Relaxed structures: C2/m Nb6C5(11-1) on C2/m CuAl(001)

3 cells of Nb6C5(11-1) on 4 of CuAl(001), with [101] along [110]; the film is strained by +0.8% and −3.0% in the plane and +0.8% along its normal. The learned potential PET-MAD placed the film on the substrate, for up to three pairs of terminations. DFT then relaxed up to 6 Å on each side of the interface, with the rest of the substrate held and the rest of the film rigid, and the same atoms of each slab alone.

The interface (60 Al, 45 C, 60 Cu and 54 Nb atoms), relaxed in r2SCAN+rVV10:
219
Lattice="-2.0311 5.966 0 -14.2176 -5.966 0 0 0 40.96" pbc="T T F"
Cu -14.225 -5.676 6.565
Al -12.193 -4.28 6.559
Cu -12.194 0.29 6.565
Cu -8.132 0.29 6.565
Cu -4.069 0.29 6.565
Al -10.162 1.685 6.559
Al -6.1 1.685 6.559
Al -2.038 1.686 6.559
Al -14.223 -1.084 6.705
Al -10.161 -1.084 6.705
Al -6.099 -1.084 6.705
Al -4.068 4.882 6.705
Cu -14.222 -3.472 7.71
Cu -10.16 -3.472 7.71
Cu -8.129 2.494 7.71
Cu -4.067 2.494 7.71
Cu -12.191 -1.928 7.756
Cu -8.129 -1.928 7.756
Cu -6.098 4.038 7.756
Cu -2.036 4.038 7.756
Al -14.218 -5.78 9.052
Al -12.187 0.186 9.052
Al -8.125 0.186 9.052
Al -4.062 0.186 9.052
Al -12.188 -3.759 9.297
Al -10.157 2.207 9.297
Al -6.095 2.207 9.297
Al -2.032 2.207 9.297
Al -14.222 -1.786 9.543
Al -10.159 -1.786 9.543
Al -6.097 -1.786 9.543
Al -4.066 4.18 9.543
Cu -14.219 -4.033 10.791
Cu -10.157 -4.033 10.791
Cu -14.219 0.324 10.758
Cu -10.157 0.324 10.758
Cu -6.095 0.324 10.758
Cu -2.033 0.324 10.758
Cu -8.126 1.933 10.791
Cu -4.064 1.933 10.791
Al -12.187 -0.395 12.047
Al -8.124 -0.395 12.047
Al -4.062 -0.394 12.047
Al -2.031 5.571 12.047
Al -12.187 -3.282 12.098
Al -8.124 -3.282 12.098
Cu -14.218 -1.838 12.073
Cu -10.155 -1.838 12.073
Cu -6.093 -1.838 12.073
Al -6.093 2.684 12.098
Al -2.031 2.684 12.098
Cu -4.062 4.128 12.073
Cu -14.218 -3.979 13.418
Cu -10.155 -3.979 13.418
Cu -14.218 0.349 13.351
Cu -10.155 0.349 13.351
Cu -6.093 0.349 13.351
Cu -2.031 0.349 13.351
Cu -8.124 1.987 13.418
Cu -4.062 1.987 13.418
Al -14.218 -1.897 14.662
Al -10.155 -1.897 14.662
Al -6.093 -1.897 14.662
Al -4.062 4.069 14.662
Al -14.218 -5.853 14.878
Al -12.187 0.113 14.878
Al -8.124 0.113 14.878
Al -4.062 0.113 14.878
Al -12.186 -3.843 15.093
Al -10.155 2.123 15.093
Al -6.093 2.123 15.093
Al -2.031 2.123 15.093
Cu -12.186 -1.762 16.337
Cu -8.124 -1.762 16.337
Cu -6.093 4.204 16.337
Cu -2.031 4.204 16.337
Cu -14.218 -0.124 16.405
Cu -10.155 -0.124 16.405
Cu -6.093 -0.124 16.405
Cu -2.031 -0.124 16.405
Cu -12.192 -3.948 17.584
Al -10.145 -2.507 17.571
Cu -10.146 2.031 17.599
Cu -2.022 2.067 17.63
Al -14.202 -5.377 17.749
Al -14.208 -2.464 17.717
Al -4.072 0.648 17.708
Cu -6.104 2.084 17.669
Al -4.11 3.505 17.71
Al -6.056 -2.431 17.761
Al -12.185 0.573 17.76
Al -8.139 0.612 17.767
Cu -12.133 -1.76 18.892
Cu -8.11 -1.76 18.947
Cu -2.097 -0.125 18.933
Cu -2.094 4.2 18.894
Cu -6.104 -0.033 18.961
Cu -10.103 -0.261 19.061
Cu -4.051 -1.572 19.154
Cu -14.219 -0.304 19.171
Al -12.593 -3.952 20.006
Al -9.617 2.006 20.006
Al -6.511 2.136 20.141
Al -1.698 2.128 20.152
Al -10.2 -2.656 20.329
Al -0.294 0 20.464
Al -12.056 0.203 20.535
Al -6.066 -1.731 20.613
Al -3.976 3.715 20.727
Al -8.108 0.031 20.762
Al -3.53 0.3 21.043
Cu -13.142 -1.963 21.221
Cu -8.146 -2.296 21.645
Cu -1.432 4.07 21.643
Al -14.353 0.152 21.749
Cu -14.181 -4.102 22.01
Cu -10.033 -0.913 21.999
Cu -6.056 4.109 22.001
Cu -10.719 1.449 22.127
Cu -5.217 1.738 22.117
Nb -7.997 2.332 22.961
Nb -11.362 -3.52 23.066
Nb -1.526 -0.6 23.124
Nb -2.634 2.295 23.096
Nb -6.932 -0.595 23.221
Nb -12.341 -0.531 23.312
C -5.2 -1.75 23.686
C -0.849 1.288 23.733
C -1.852 4.236 23.693
C -10.608 -1.666 23.774
C -6.231 1.273 23.753
C -11.679 1.351 23.828
Nb -4.317 0.181 24.29
Nb -15.214 0.234 24.363
Nb -14.285 -2.761 24.501
Nb -8.829 -2.756 24.509
Nb -9.775 0.244 24.482
Nb -5.451 3.156 24.536
C -12.338 -3.82 25.047
C -13.399 -0.855 25.116
C -7.931 -0.853 25.084
C -2.523 -0.891 25.055
C -8.927 2.149 25.056
C -3.543 2.094 25.092
Nb -6.127 -1.983 25.745
Nb -2.77 3.967 25.732
Nb -11.564 -1.979 25.785
Nb -1.816 1.036 25.769
Nb -12.664 1.077 25.807
Nb -7.228 1.066 25.768
C -15.095 -3.039 26.44
C -9.674 -3.025 26.455
C -6.284 2.927 26.453
Nb -3.33 -1.152 27.147
Nb -13.237 -4.078 27.179
Nb -14.182 -1.139 27.157
Nb -8.747 -1.137 27.152
Nb -9.844 1.891 27.192
Nb -4.415 1.876 27.196
C -12.448 -2.225 27.81
C -7.011 -2.22 27.792
C -13.448 0.776 27.828
C -8.019 0.78 27.82
C -2.602 0.768 27.811
C -3.632 3.738 27.799
Nb -10.538 -3.28 28.375
Nb -7.153 2.686 28.375
Nb -1.737 2.686 28.375
Nb -11.64 -0.33 28.6
Nb -6.224 -0.33 28.6
Nb -0.808 -0.329 28.6
C -14.162 -4.384 29.163
C -15.169 -1.387 29.178
C -9.752 -1.387 29.178
C -4.336 -1.387 29.178
C -10.777 1.582 29.163
C -5.361 1.582 29.163
Nb -13.427 -2.455 29.845
Nb -8.01 -2.455 29.845
Nb -14.364 0.479 29.806
Nb -8.947 0.479 29.806
Nb -3.531 0.479 29.806
Nb -4.625 3.511 29.845
C -12.5 -0.57 30.536
C -7.083 -0.57 30.536
C -1.667 -0.57 30.536
Nb -10.617 -1.606 31.218
Nb -5.2 -1.606 31.218
Nb -11.562 1.322 31.158
Nb -6.146 1.322 31.158
Nb -0.73 1.322 31.158
Nb -1.815 4.36 31.218
C -14.222 -2.73 31.908
C -8.805 -2.73 31.908
C -15.243 0.26 31.907
C -9.826 0.26 31.907
C -4.41 0.26 31.907
C -5.42 3.236 31.908
Nb -13.3 -0.803 32.44
Nb -7.884 -0.803 32.44
Nb -2.468 -0.802 32.44
Nb -12.414 -3.791 32.773
Nb -9.029 2.175 32.773
Nb -3.613 2.175 32.773
C -11.552 -1.882 33.334
C -6.136 -1.882 33.334
C -12.566 1.074 33.264
C -7.15 1.074 33.264
C -1.734 1.074 33.264
C -2.751 4.084 33.334
Nb -14.187 -5.897 33.787
Nb -15.132 -3.06 33.754
Nb -9.716 -3.06 33.754
Nb -10.802 0.069 33.787
Nb -5.386 0.069 33.787
Nb -6.331 2.906 33.754
C -13.474 -4.075 34.491
C -10.089 1.89 34.491
C -4.673 1.89 34.491

The strained slab of C2/m Nb6C5(11-1) alone (45 C and 54 Nb atoms), relaxed in r2SCAN+rVV10:
99
Lattice="-2.0311 5.966 0 -14.2176 -5.966 0 0 0 25.6" pbc="T T F"
Nb -11.384 -3.586 7.178
Nb -12.391 -0.597 7.213
Nb -6.974 -0.597 7.213
Nb -1.558 -0.597 7.213
Nb -7.999 2.38 7.178
Nb -2.582 2.38 7.178
C -11.625 1.296 7.548
C -6.208 1.296 7.548
C -0.792 1.296 7.548
C -10.602 -1.694 7.557
C -5.186 -1.694 7.557
C -1.801 4.272 7.557
Nb -15.214 0.207 8.302
Nb -9.798 0.207 8.302
Nb -4.382 0.207 8.302
Nb -14.257 -2.796 8.444
Nb -8.841 -2.796 8.444
Nb -5.456 3.17 8.444
C -12.332 -3.837 9.043
C -13.361 -0.873 9.014
C -7.945 -0.873 9.014
C -2.529 -0.873 9.014
C -8.946 2.129 9.043
C -3.53 2.129 9.043
Nb -11.527 -1.957 9.696
Nb -6.11 -1.957 9.696
Nb -12.617 1.048 9.723
Nb -7.2 1.048 9.723
Nb -1.784 1.048 9.723
Nb -2.725 4.009 9.696
C -15.065 -3.034 10.376
C -9.648 -3.034 10.376
C -6.263 2.932 10.376
Nb -13.194 -4.078 11.107
Nb -14.137 -1.139 11.064
Nb -8.721 -1.139 11.064
Nb -3.304 -1.139 11.064
Nb -9.809 1.888 11.107
Nb -4.393 1.888 11.107
C -12.408 -2.225 11.737
C -6.991 -2.225 11.737
C -13.41 0.776 11.749
C -7.994 0.776 11.749
C -2.578 0.776 11.749
C -3.606 3.741 11.737
Nb -10.508 -3.277 12.304
Nb -7.123 2.689 12.304
Nb -1.706 2.689 12.304
Nb -11.609 -0.326 12.529
Nb -6.193 -0.326 12.529
Nb -0.777 -0.326 12.529
C -14.131 -4.381 13.092
C -15.138 -1.383 13.107
C -9.722 -1.384 13.107
C -4.305 -1.383 13.107
C -10.746 1.585 13.092
C -5.33 1.585 13.092
Nb -14.333 0.483 13.735
Nb -8.917 0.483 13.735
Nb -3.5 0.483 13.735
Nb -13.396 -2.452 13.774
Nb -7.98 -2.452 13.774
Nb -4.595 3.514 13.774
C -12.469 -0.566 14.465
C -7.053 -0.566 14.465
C -1.637 -0.566 14.465
Nb -10.586 -1.603 15.147
Nb -5.17 -1.603 15.147
Nb -11.532 1.325 15.087
Nb -6.115 1.325 15.087
Nb -0.699 1.325 15.087
Nb -1.784 4.363 15.147
C -14.191 -2.727 15.837
C -8.774 -2.727 15.837
C -15.212 0.263 15.836
C -9.796 0.263 15.836
C -4.379 0.263 15.836
C -5.389 3.24 15.837
Nb -13.27 -0.799 16.369
Nb -7.853 -0.799 16.369
Nb -2.437 -0.799 16.369
Nb -12.384 -3.787 16.702
Nb -8.998 2.179 16.702
Nb -3.582 2.179 16.702
C -12.536 1.077 17.193
C -7.12 1.077 17.193
C -1.703 1.077 17.193
C -11.521 -1.879 17.263
C -6.105 -1.879 17.263
C -2.72 4.087 17.263
Nb -14.156 -5.894 17.716
Nb -15.101 -3.057 17.683
Nb -9.685 -3.057 17.683
Nb -10.771 0.072 17.716
Nb -5.355 0.072 17.716
Nb -6.3 2.909 17.683
C -13.444 -4.072 18.42
C -10.059 1.894 18.42
C -4.642 1.894 18.42

The interface (60 Al, 45 C, 60 Cu and 54 Nb atoms), relaxed in r2SCAN+rVV10:
219
Lattice="-2.0311 5.966 0 -14.2176 -5.966 0 0 0 43.2" pbc="T T F"
Al -14.22 -5.921 7.593
Al -12.192 -3.676 7.603
Al -12.189 0.045 7.593
Al -8.127 0.045 7.593
Al -4.065 0.045 7.593
Al -10.161 2.29 7.603
Al -6.099 2.29 7.603
Al -2.037 2.29 7.603
Al -14.224 -1.829 7.958
Al -10.162 -1.829 7.958
Al -6.1 -1.829 7.958
Al -4.069 4.137 7.958
Cu -14.221 -4.003 9.194
Cu -10.158 -4.003 9.194
Cu -14.219 0.354 9.158
Cu -10.157 0.354 9.158
Cu -6.095 0.354 9.158
Cu -2.033 0.354 9.158
Cu -8.127 1.963 9.194
Cu -4.065 1.963 9.194
Al -12.189 -3.258 10.504
Al -8.127 -3.258 10.504
Cu -14.222 -1.816 10.534
Cu -10.16 -1.816 10.534
Cu -6.097 -1.816 10.534
Al -12.188 -0.382 10.468
Al -8.126 -0.382 10.468
Al -4.064 -0.382 10.468
Al -6.096 2.708 10.504
Al -2.033 2.708 10.504
Cu -4.066 4.15 10.534
Al -2.033 5.584 10.468
Cu -14.22 -3.987 11.817
Cu -10.158 -3.987 11.817
Cu -14.22 0.366 11.794
Cu -10.157 0.366 11.794
Cu -6.095 0.366 11.794
Cu -2.033 0.366 11.794
Cu -8.126 1.979 11.817
Cu -4.064 1.979 11.817
Al -14.218 -1.897 13.065
Al -10.155 -1.897 13.065
Al -6.093 -1.897 13.065
Al -4.062 4.069 13.065
Al -14.218 -5.853 13.28
Al -12.187 0.113 13.28
Al -8.124 0.113 13.28
Al -4.062 0.113 13.28
Al -12.186 -3.843 13.496
Al -10.155 2.123 13.496
Al -6.093 2.123 13.496
Al -2.031 2.123 13.496
Cu -12.186 -1.762 14.74
Cu -8.124 -1.762 14.74
Cu -6.093 4.204 14.74
Cu -2.031 4.204 14.74
Cu -14.218 -0.124 14.807
Cu -10.155 -0.124 14.807
Cu -6.093 -0.124 14.807
Cu -2.031 -0.124 14.807
Al -14.218 -5.346 16.111
Cu -12.187 -3.902 16.085
Al -14.218 -2.458 16.059
Al -10.155 -2.458 16.059
Al -6.093 -2.458 16.059
Al -12.187 0.62 16.111
Al -8.124 0.62 16.111
Al -4.062 0.62 16.111
Cu -10.155 2.064 16.085
Cu -6.093 2.064 16.085
Cu -2.031 2.064 16.085
Al -4.062 3.508 16.059
Cu -12.186 -1.714 17.363
Cu -8.124 -1.714 17.363
Cu -14.218 -0.077 17.431
Cu -10.155 -0.077 17.431
Cu -6.093 -0.077 17.431
Cu -2.031 -0.077 17.431
Cu -6.093 4.252 17.363
Cu -2.031 4.252 17.363
Al -12.2 -3.979 18.647
Al -6.104 2.097 18.63
Al -10.135 2.027 18.655
Al -2.011 2.015 18.727
Al -14.245 -1.904 18.949
Al -10.141 -1.875 18.927
Al -4.059 0.15 18.923
Al -14.17 -5.887 19.029
Al -12.187 0.119 19.032
Al -8.156 0.073 19.041
Al -6.006 -1.829 19.055
Al -4.1 4.241 19.32
Cu -12.193 -2.139 20.135
Cu -8.114 2.1 20.244
Cu -10.202 -3.762 20.331
Cu -8.129 -2.123 20.305
Cu -14.241 -3.867 20.357
Cu -3.978 2.018 20.381
Cu -1.911 3.801 20.483
Cu -5.97 0.467 20.655
Cu -6.117 3.451 20.715
Cu -0.921 -0.012 21.271
Al -3.505 -0.21 21.514
Cu -12.324 -0.013 21.479
Cu -8.37 -0.027 21.604
Al -10.117 1.743 21.559
Al -12.238 -4.391 21.688
Cu -13.757 -2.128 22.038
Al -6.32 -1.671 22.034
Cu -3.965 3.858 21.969
Al -1.902 1.993 22.237
Al -11.13 -1.887 22.274
Al -6.986 1.808 22.521
Cu -10.151 -4.068 22.917
Cu -8.771 -2.098 22.858
Al -1.734 4.53 22.955
Cu -14.037 -4.995 23.226
Cu -6.179 3.937 23.228
Cu -10.393 0.184 23.296
Cu -5.146 0.347 23.261
Nb -13.318 -0.22 24.234
Nb -2.369 -0.157 24.238
Nb -12.315 -3.184 24.423
Nb -7.781 -0.191 24.385
Nb -8.847 2.745 24.414
Nb -3.483 2.792 24.416
C -13 -5.053 24.938
C -14.047 -2.065 24.898
C -8.558 -2.093 24.93
C -4.163 0.892 24.927
C -5.195 3.919 24.944
C -9.56 0.866 24.979
Nb -11.471 1.952 25.521
Nb -6.061 1.964 25.509
Nb -14.897 -3.943 25.585
Nb -15.809 -0.976 25.735
Nb -4.951 -0.99 25.741
Nb -10.358 -1.022 25.751
C -12.307 0.052 26.243
C -11.259 -2.916 26.275
C -6.857 0.065 26.332
C -1.474 0.076 26.278
C -7.867 3.056 26.296
C -2.496 3.072 26.297
Nb -11.979 -4.831 26.975
Nb -13.088 -1.788 26.962
Nb -7.647 -1.809 26.983
Nb -8.594 1.133 27.007
Nb -3.185 1.138 26.982
Nb -4.278 4.185 26.964
C -14.959 -0.728 27.671
C -9.539 -0.746 27.669
C -4.126 -0.736 27.662
Nb -10.464 -2.64 28.362
Nb -11.406 0.303 28.395
Nb -5.992 0.307 28.404
Nb -0.575 0.313 28.406
Nb -7.076 3.336 28.363
Nb -1.667 3.339 28.359
C -11.194 -4.553 29.017
C -12.195 -1.55 29.009
C -6.775 -1.548 29.023
C -7.807 1.42 29.035
C -2.399 1.421 29.023
C -3.397 4.42 29.012
Nb -14.095 -0.493 29.587
Nb -8.679 -0.493 29.587
Nb -3.262 -0.493 29.587
Nb -12.993 -3.443 29.811
Nb -9.608 2.523 29.811
Nb -4.192 2.523 29.811
C -13.856 -5.355 30.375
C -14.881 -2.386 30.39
C -9.465 -2.386 30.39
C -10.471 0.611 30.375
C -5.055 0.611 30.375
C -6.08 3.58 30.39
Nb -10.27 -4.252 31.017
Nb -6.884 1.714 31.017
Nb -1.468 1.714 31.017
Nb -11.207 -1.317 31.057
Nb -5.79 -1.318 31.057
Nb -2.405 4.649 31.057
C -12.134 -3.203 31.748
C -8.748 2.763 31.748
C -3.332 2.763 31.748
Nb -13.071 -5.094 32.37
Nb -14.017 -2.167 32.429
Nb -8.601 -2.167 32.429
Nb -9.686 0.872 32.37
Nb -4.27 0.872 32.37
Nb -5.215 3.799 32.429
C -14.807 -4.032 33.119
C -15.828 -1.043 33.12
C -10.412 -1.043 33.12
C -4.995 -1.043 33.12
C -11.422 1.934 33.119
C -6.005 1.934 33.119
Nb -11.333 -2.97 33.651
Nb -7.948 2.996 33.651
Nb -2.532 2.996 33.651
Nb -12.219 0.018 33.985
Nb -6.803 0.018 33.985
Nb -1.387 0.018 33.985
C -12.067 -4.846 34.476
C -13.081 -1.89 34.546
C -7.665 -1.891 34.546
C -8.682 1.12 34.476
C -3.265 1.12 34.476
C -4.28 4.076 34.546
Nb -13.831 -3.842 34.999
Nb -14.917 -0.713 34.965
Nb -9.501 -0.713 34.965
Nb -4.085 -0.713 34.965
Nb -10.446 2.124 34.999
Nb -5.03 2.124 34.999
C -11.159 0.303 35.703
C -5.743 0.303 35.703
C -0.326 0.303 35.703

The interface (60 Al, 45 C, 60 Cu and 54 Nb atoms), relaxed in r2SCAN+rVV10:
219
Lattice="-2.0311 5.966 0 -14.2176 -5.966 0 0 0 43.2" pbc="T T F"
Cu -14.218 -3.545 7.434
Cu -10.156 -3.545 7.434
Cu -8.125 2.421 7.434
Cu -4.063 2.421 7.434
Cu -12.191 -1.935 7.481
Cu -8.128 -1.935 7.481
Cu -6.097 4.031 7.481
Cu -2.035 4.031 7.481
Al -14.221 -5.785 8.56
Al -12.188 -3.955 8.632
Al -12.19 0.181 8.56
Al -8.127 0.181 8.56
Al -4.065 0.181 8.56
Al -10.157 2.011 8.632
Al -6.095 2.011 8.632
Al -2.033 2.011 8.632
Al -14.224 -1.706 8.97
Al -10.162 -1.706 8.97
Al -6.099 -1.706 8.97
Al -4.068 4.26 8.97
Cu -14.22 -4.007 10.297
Cu -10.158 -4.007 10.297
Cu -14.219 0.346 10.3
Cu -10.157 0.346 10.3
Cu -6.095 0.346 10.3
Cu -2.033 0.346 10.3
Cu -8.127 1.959 10.297
Cu -4.065 1.959 10.297
Al -12.187 -0.408 11.52
Al -8.125 -0.408 11.52
Al -4.063 -0.408 11.52
Al -2.031 5.558 11.52
Al -12.188 -3.262 11.573
Al -8.125 -3.262 11.573
Cu -14.221 -1.835 11.562
Cu -10.158 -1.835 11.562
Cu -6.096 -1.835 11.562
Al -6.094 2.704 11.573
Al -2.032 2.704 11.573
Cu -4.065 4.131 11.562
Cu -14.218 0.349 12.827
Cu -10.155 0.349 12.827
Cu -6.093 0.349 12.827
Cu -2.031 0.349 12.827
Cu -14.218 -3.979 12.895
Cu -10.155 -3.979 12.895
Cu -8.124 1.987 12.895
Cu -4.062 1.987 12.895
Al -14.218 -1.897 14.139
Al -10.155 -1.897 14.139
Al -6.093 -1.897 14.139
Al -4.062 4.069 14.139
Al -14.218 -5.853 14.354
Al -12.187 0.113 14.354
Al -8.124 0.113 14.354
Al -4.062 0.113 14.354
Al -12.186 -3.843 14.57
Al -10.155 2.123 14.57
Al -6.093 2.123 14.57
Al -2.031 2.123 14.57
Cu -12.186 -1.762 15.814
Cu -8.124 -1.762 15.814
Cu -6.093 4.204 15.814
Cu -2.031 4.204 15.814
Cu -14.218 -0.124 15.881
Cu -10.155 -0.124 15.881
Cu -6.093 -0.124 15.881
Cu -2.031 -0.124 15.881
Al -14.218 -2.458 17.134
Al -10.155 -2.458 17.134
Al -6.093 -2.458 17.134
Al -4.062 3.508 17.134
Al -14.218 -5.346 17.185
Cu -12.187 -3.902 17.159
Al -12.187 0.62 17.185
Al -8.124 0.62 17.185
Al -4.062 0.62 17.185
Cu -10.155 2.064 17.159
Cu -6.093 2.064 17.159
Cu -2.031 2.064 17.159
Cu -10.145 -0.099 18.419
Cu -6.06 4.253 18.433
Cu -12.24 -1.736 18.451
Cu -8.098 -1.715 18.457
Cu -14.274 -0.096 18.487
Cu -6.076 -0.112 18.463
Cu -2 -0.112 18.527
Cu -2.035 4.254 18.471
Al -6.043 2.001 19.637
Al -10.047 1.939 19.666
Al -12.361 -4.015 19.773
Al -10.169 -2.002 19.838
Al -1.962 1.965 19.78
Al -12.224 0.23 19.942
Al -6.015 -1.901 19.998
Al -14.352 -1.94 20.072
Al -3.989 4.032 20.095
Al -3.989 -0.019 20.203
Al -8.111 0.041 20.259
Al -16.222 -0.005 20.555
Cu -12.213 -2.047 21.095
Cu -8.156 -2.233 21.225
Cu -3.955 2.029 21.445
Cu -8.137 2.179 21.445
Cu -6.03 3.547 21.502
Cu -10.354 -3.664 21.565
Cu -2.074 3.622 21.72
Cu -14.173 -3.802 21.839
Al -6.05 1.096 22.186
Cu -12.086 0.04 22.263
Al -9.916 -1.103 22.38
Cu -14.413 -1.048 22.49
Cu -4.036 -0.392 22.704
Al -10.199 1.77 22.679
Al -6.513 -1.619 22.836
Al -2.156 1.101 22.818
Al -4.043 4.031 23.139
Al -11.924 -4.778 23.265
Al -12.559 -2.201 23.428
Cu -8.19 0.563 23.373
Nb -0.107 0.088 24.384
Nb -6.574 3.082 24.43
Nb -1.133 3.129 24.437
Nb -9.96 -2.948 24.505
Nb -10.96 0.042 24.646
Nb -5.64 0.131 24.665
C -6.334 -1.817 25.009
C -1.906 1.241 24.964
C -2.912 4.181 24.987
C -12.74 1.172 25.132
C -7.374 1.222 25.13
C -11.709 -1.803 25.209
Nb -2.77 -0.674 25.572
Nb -13.643 -0.724 25.651
Nb -8.173 -0.738 25.781
Nb -3.701 2.326 25.848
Nb -12.51 -3.699 25.893
Nb -9.12 2.289 25.86
C -13.424 -5.605 26.386
C -14.432 -2.634 26.431
C -5.617 3.367 26.413
C -9.01 -2.647 26.462
C -10.001 0.364 26.482
C -4.557 0.399 26.451
Nb -0.996 1.468 27.038
Nb -5.305 -1.543 27.107
Nb -11.825 1.469 27.141
Nb -6.41 1.5 27.138
Nb -1.943 4.423 27.088
Nb -10.726 -1.576 27.156
C -11.682 -3.442 27.824
C -8.286 2.545 27.8
C -2.878 2.546 27.774
Nb -13.559 -2.39 28.538
Nb -8.114 -2.39 28.545
Nb -14.646 0.641 28.496
Nb -9.197 0.639 28.519
Nb -3.793 0.655 28.486
Nb -4.737 3.595 28.528
C -14.344 -4.247 29.134
C -15.371 -1.273 29.15
C -9.934 -1.272 29.191
C -4.521 -1.266 29.154
C -10.94 1.728 29.171
C -5.516 1.737 29.161
Nb -10.81 -3.18 29.724
Nb -7.425 2.786 29.724
Nb -2.009 2.786 29.724
Nb -11.74 -0.164 29.949
Nb -6.324 -0.164 29.949
Nb -0.907 -0.164 29.949
C -12.603 -2.076 30.512
C -7.187 -2.076 30.512
C -13.628 0.893 30.527
C -8.211 0.893 30.527
C -2.795 0.893 30.527
C -3.802 3.89 30.512
Nb -13.338 -4.005 31.194
Nb -14.433 -0.973 31.155
Nb -9.016 -0.973 31.155
Nb -3.6 -0.973 31.155
Nb -9.953 1.961 31.194
Nb -4.537 1.961 31.194
C -10.88 0.076 31.885
C -5.464 0.076 31.885
C -0.048 0.076 31.885
Nb -11.818 -1.815 32.507
Nb -6.402 -1.815 32.507
Nb -3.016 4.151 32.507
Nb -12.763 1.112 32.567
Nb -7.347 1.112 32.567
Nb -1.931 1.112 32.567
C -12.544 -3.73 33.257
C -13.554 -0.753 33.256
C -8.137 -0.754 33.256
C -2.721 -0.754 33.256
C -9.159 2.236 33.257
C -3.742 2.236 33.257
Nb -15.496 0.309 33.788
Nb -10.08 0.309 33.788
Nb -4.663 0.309 33.788
Nb -14.351 -2.669 34.122
Nb -8.935 -2.669 34.122
Nb -5.549 3.297 34.122
C -10.814 -1.567 34.613
C -5.397 -1.567 34.613
C -2.012 4.399 34.613
C -11.828 1.388 34.683
C -6.412 1.388 34.683
C -0.996 1.388 34.683
Nb -11.633 -3.4 35.102
Nb -12.578 -0.563 35.136
Nb -7.162 -0.563 35.136
Nb -1.746 -0.563 35.136
Nb -8.248 2.566 35.102
Nb -2.832 2.566 35.102
C -13.291 -2.384 35.84
C -7.875 -2.384 35.84
C -4.489 3.582 35.84
